Relaxed surfaces of Ta4Zn (P21/m)

Miller indices refer to the conventional cell with roughly a = 4.6 Å, b = 3.4 Å, c = 45.2 Å, beta = 90.6°. A slab's termination, or an adsorbate's site, needn't be the most stable one. Unless it was free, the lattice is the bulk crystal's, which may come from another functional.

A (001) slab (32 Ta and 8 Zn atoms), relaxed in r2SCAN:
40
Lattice="3.3914 0 0 0 4.5435 0 0 0 57.8489" pbc="T T F"
Zn 2.544 2.268 7.537
Zn 0.848 4.535 7.58
Ta 0.848 2.263 9.585
Ta 2.544 4.534 9.653
Zn 2.544 2.265 11.789
Ta 0.848 4.537 11.805
Ta 0.848 2.265 14.022
Ta 2.544 4.537 14.023
Ta 0.848 4.537 16.303
Ta 2.544 2.265 16.363
Ta 0.848 2.266 18.721
Ta 2.544 4.538 18.655
Ta 2.544 2.266 21.004
Ta 0.848 4.538 20.998
Ta 0.848 2.268 23.216
Zn 2.544 4.54 23.217
Ta 2.544 2.27 25.433
Ta 0.848 4.542 25.435
Ta 0.848 2.271 27.74
Ta 2.544 4.543 27.764
Ta 0.848 0.001 30.085
Ta 2.544 2.272 30.109
Ta 2.544 0.002 32.414
Ta 0.848 2.274 32.416
Zn 0.848 0.003 34.632
Ta 2.544 2.275 34.633
Ta 0.848 2.277 36.845
Ta 2.544 0.005 36.851
Ta 2.544 2.277 39.128
Ta 0.848 0.006 39.194
Ta 2.544 0.006 41.545
Ta 0.848 2.278 41.486
Ta 0.848 0.007 43.826
Ta 2.544 2.278 43.826
Ta 2.544 0.007 46.043
Zn 0.848 2.278 46.06
Ta 0.848 0.01 48.195
Ta 2.544 2.281 48.264
Zn 2.544 0.008 50.269
Zn 0.848 2.276 50.312
